Relaxed point defects in RbYZnTe3 (Cmcm)

Each is one defect in a periodic cell, named by the atoms that it adds and removes. Nearby atoms may have rearranged, and its site needn't be the most stable one. Unless it was free, the lattice is the bulk crystal's, which may come from another functional.

One interstitial H atom (HRb8Te24Y8Zn8, charge +1), relaxed in r2SCAN+rVV10:
49
Lattice="6.5652 -7.9821 0 10.942 7.9821 0 -2.1884 -7.9821 11.6133" pbc="T T T"
Te 8.757 -5.918 0.647
Te 15.319 2.014 0.625
Te 6.565 2.066 0.72
Te 10.95 2.062 0.664
Rb 6.535 -3.909 2.702
Rb 2.218 -3.932 2.78
Te 6.558 -9.012 2.889
Zn 4.384 -7.354 2.866
Zn 8.702 -7.323 2.861
Rb 10.963 -3.977 2.942
Te 4.334 -0.985 2.9
Te 8.796 -1.017 2.896
Te 13.152 -1.038 2.883
Zn 6.573 0.601 2.906
Zn 10.996 0.629 2.866
Rb 8.745 3.995 2.966
Te 4.376 -5.893 5.072
Te 8.626 -5.842 5.075
Te 11.053 2.103 5.078
Te 6.561 1.897 5.202
Y 10.689 -7.895 5.747
Y 8.998 0.07 5.746
Y 2.256 -8 5.786
Y 6.499 -7.994 5.792
Te 6.562 -1.863 6.403
Te 4.383 -10.08 6.506
Te 2.15 -2.08 6.491
Te 10.99 -2.099 6.48
H 6.557 -3.508 6.71
Zn 4.369 -8.609 8.709
Zn 8.712 -8.641 8.719
Te 2.182 -6.982 8.688
Te 6.55 -6.954 8.692
Te 10.924 -7.006 8.683
Rb 13.152 -4.083 8.741
Zn 10.972 -0.684 8.715
Te 8.781 0.967 8.683
Rb 6.54 -12.044 8.753
Rb 4.309 -4.057 8.791
Rb 8.803 -4.057 8.793
Zn 6.564 -0.59 8.8
Te 4.375 -10.028 10.928
Te 8.717 -10.05 10.936
Te 6.56 -2.105 10.905
Te 10.971 -2.084 10.933
Y 2.194 -7.971 11.599
Y 6.558 -7.964 11.605
Y 10.919 -8.01 11.598
Y 8.776 -0.031 11.602

One interstitial H atom (HRb8Te24Y8Zn8, charge -1), loosely relaxed in r2SCAN+rVV10:
49
Lattice="6.5652 -7.9821 0 10.942 7.9821 0 -2.1884 -7.9821 11.6133" pbc="T T T"
Y 8.68 -0.007 0.019
Y 13.2 -0.001 0.02
Y 0.313 -0.095 0.119
Y 4.057 -0.09 0.102
Te 8.756 -5.637 0.635
Te 4.483 -5.982 0.673
Te 6.463 2.004 0.682
Te 10.943 2.037 0.663
H 2.192 -0.406 1.065
Zn 8.749 -7.362 2.713
Rb 2.213 -3.931 2.793
Rb 8.724 4.009 2.807
Zn 4.38 -7.336 2.908
Rb 6.557 -3.934 2.901
Rb 10.961 -3.93 2.913
Te 8.756 -1.008 2.92
Te 13.136 -0.993 2.917
Zn 6.58 0.64 2.912
Zn 10.943 0.637 2.887
Te 6.506 -9.033 2.991
Te 4.433 -1.014 2.984
Te 8.746 -5.939 5.041
Te 4.362 -5.883 5.125
Te 13.136 -5.895 5.13
Te 10.937 2.1 5.089
Y 2.186 -7.936 5.827
Y 6.564 -7.947 5.835
Y 10.926 -7.947 5.841
Y 8.761 0.03 5.828
Te 10.953 -2.059 6.371
Te 4.382 -10.005 6.501
Te 2.186 -2.037 6.539
Te 6.547 -2.031 6.493
Rb 8.699 -4.076 8.523
Rb 13.206 -4.095 8.567
Zn 10.946 -0.681 8.612
Zn 4.305 -8.61 8.746
Zn 8.746 -8.592 8.75
Te 2.135 -6.972 8.742
Te 6.525 -6.963 8.74
Te 10.95 -6.956 8.74
Zn 6.595 -0.632 8.738
Te 8.791 0.975 8.749
Rb 6.533 -11.978 8.762
Rb 4.363 -4.022 8.792
Te 10.939 -2.325 10.645
Te 4.283 -10.022 10.949
Te 6.642 -2.049 10.94
Te 8.752 -10.008 10.959

One interstitial H atom (HRb8Te24Y8Zn8, charge -3), loosely relaxed in r2SCAN+rVV10:
49
Lattice="6.5652 -7.9821 0 10.942 7.9821 0 -2.1884 -7.9821 11.6133" pbc="T T T"
Y 17.437 0.012 0.003
Y 4.399 -0.022 0.064
Te 11.036 2.627 0.105
Y 12.799 0.192 0.269
Y 9.011 0.313 0.372
Te 6.445 2.132 0.616
Te 8.716 -5.927 0.701
Te 4.324 -5.923 0.764
H 9.023 1.419 2.234
Zn 10.845 0.45 2.588
Rb 8.977 4.038 2.641
Zn 7.418 1.01 2.826
Te 6.587 -8.967 2.943
Zn 8.795 -7.403 2.897
Rb 2.121 -3.969 2.892
Rb 11.004 -4.006 2.94
Te 4.325 -1.045 2.917
Zn 4.371 -7.41 2.957
Rb 6.415 -4.09 2.951
Te 8.581 -1.439 3.015
Te 13.327 -1.204 2.996
Te 10.943 1.858 4.958
Te 8.743 -5.939 5.117
Te 6.671 2.019 5.101
Te 4.348 -5.959 5.18
Y 8.78 -0.164 5.738
Y 13.133 -0.093 5.785
Y 4.39 -0.01 5.781
Y 6.564 -7.989 5.902
Te 2.199 -2.067 6.544
Te 6.501 -2.105 6.529
Te 4.42 -10.102 6.562
Te 11.007 -2.153 6.568
Rb 8.707 -3.993 8.518
Te 2.196 -6.995 8.709
Te 10.964 -6.953 8.678
Zn 6.506 -0.629 8.721
Zn 10.955 -0.623 8.73
Te 8.748 0.985 8.679
Rb 6.572 -12.028 8.804
Zn 4.423 -8.634 8.766
Zn 8.767 -8.559 8.756
Te 6.55 -6.968 8.761
Rb 4.364 -4.021 8.87
Rb 13.172 -4.024 8.934
Te 8.696 -9.977 10.954
Te 4.47 -9.942 11.02
Te 10.898 -2.01 10.953
Te 6.418 -1.908 10.986

One interstitial H atom (HRb8Te24Y8Zn8, charge -2, atomic moments summing to 0.6 μB), loosely relaxed in r2SCAN+rVV10:
49
Lattice="6.5652 -7.9821 0 10.942 7.9821 0 -2.1884 -7.9821 11.6133" pbc="T T T"
Y 3.948 -0.037 0.039
Y 8.664 -0.008 0.008
Y 13.221 0.004 0.016
Y 0.422 -0.043 0.065
Te 4.476 -5.975 0.68
Te 8.763 -5.499 0.659
Te 6.478 2.009 0.684
Te 10.942 2.033 0.652
H 2.176 -0.402 1.131
Zn 8.751 -7.346 2.649
Rb 2.218 -3.912 2.771
Rb 8.703 4.008 2.787
Zn 4.381 -7.345 2.898
Rb 6.543 -3.934 2.912
Rb 10.979 -3.922 2.937
Te 8.768 -1.011 2.922
Te 13.117 -0.993 2.923
Zn 6.584 0.631 2.903
Zn 10.935 0.643 2.877
Te 6.474 -9.041 2.97
Te 4.468 -1.021 2.954
Te 8.747 -5.981 5.026
Te 4.368 -5.901 5.131
Te 13.14 -5.911 5.137
Te 10.934 2.101 5.083
Y 6.566 -7.979 5.796
Y 10.933 -7.976 5.803
Y 2.181 -7.933 5.834
Y 8.77 0.026 5.832
Te 10.957 -2.028 6.443
Te 4.373 -10.002 6.488
Te 2.192 -2.049 6.536
Te 6.557 -2.036 6.487
Rb 8.7 -4.092 8.541
Rb 13.21 -4.099 8.602
Zn 4.303 -8.601 8.739
Zn 8.753 -8.59 8.741
Te 2.136 -6.967 8.716
Te 6.537 -6.969 8.714
Te 10.95 -6.957 8.717
Zn 6.594 -0.637 8.738
Te 8.775 0.971 8.727
Rb 6.527 -11.986 8.772
Rb 4.368 -4.037 8.82
Zn 10.94 -0.704 8.776
Te 10.933 -2.453 10.733
Te 4.275 -10.001 10.934
Te 6.641 -2.043 10.936
Te 8.753 -9.993 10.957

One interstitial H atom (HRb8Te24Y8Zn8, atomic moments summing to 0.6 μB), loosely relaxed in r2SCAN+rVV10:
49
Lattice="6.5652 -7.9821 0 10.942 7.9821 0 -2.1884 -7.9821 11.6133" pbc="T T T"
Y 4.261 -0.014 0.047
Y 8.724 -0.014 0.014
Y 13.151 -0.01 0.012
Y 0.107 -0.009 0.06
Te 4.41 -5.942 0.689
Te 8.755 -5.765 0.656
Te 6.526 2.035 0.685
Te 10.94 2.045 0.675
H 2.185 -0.547 0.808
Zn 8.755 -7.402 2.779
Te 6.54 -9.021 2.934
Zn 4.375 -7.332 2.919
Rb 2.19 -3.955 2.898
Rb 6.563 -3.938 2.904
Rb 10.951 -3.927 2.914
Te 4.4 -1.024 2.932
Te 8.752 -1.01 2.92
Te 13.135 -1 2.921
Zn 6.573 0.645 2.912
Zn 10.942 0.64 2.901
Rb 8.736 4.017 2.856
Te 8.748 -5.939 5.045
Te 4.375 -5.897 5.133
Te 13.125 -5.904 5.128
Te 10.931 2.079 5.117
Y 2.191 -7.951 5.823
Y 6.57 -7.962 5.824
Y 10.929 -7.961 5.827
Y 8.75 0.021 5.821
Te 4.383 -10.021 6.486
Te 2.19 -2.046 6.512
Te 6.556 -2.041 6.49
Te 10.951 -2.046 6.493
Rb 8.701 -4.071 8.592
Rb 13.176 -4.067 8.625
Rb 6.552 -11.991 8.698
Zn 4.35 -8.616 8.719
Zn 8.749 -8.61 8.735
Te 2.179 -6.954 8.737
Te 6.546 -6.968 8.73
Te 10.939 -6.956 8.73
Rb 4.377 -4.019 8.743
Zn 6.568 -0.629 8.721
Zn 10.949 -0.59 8.682
Te 8.763 1.008 8.739
Te 10.932 -2.203 10.802
Te 4.326 -10.035 10.932
Te 8.746 -10.039 10.946
Te 6.6 -2.051 10.93
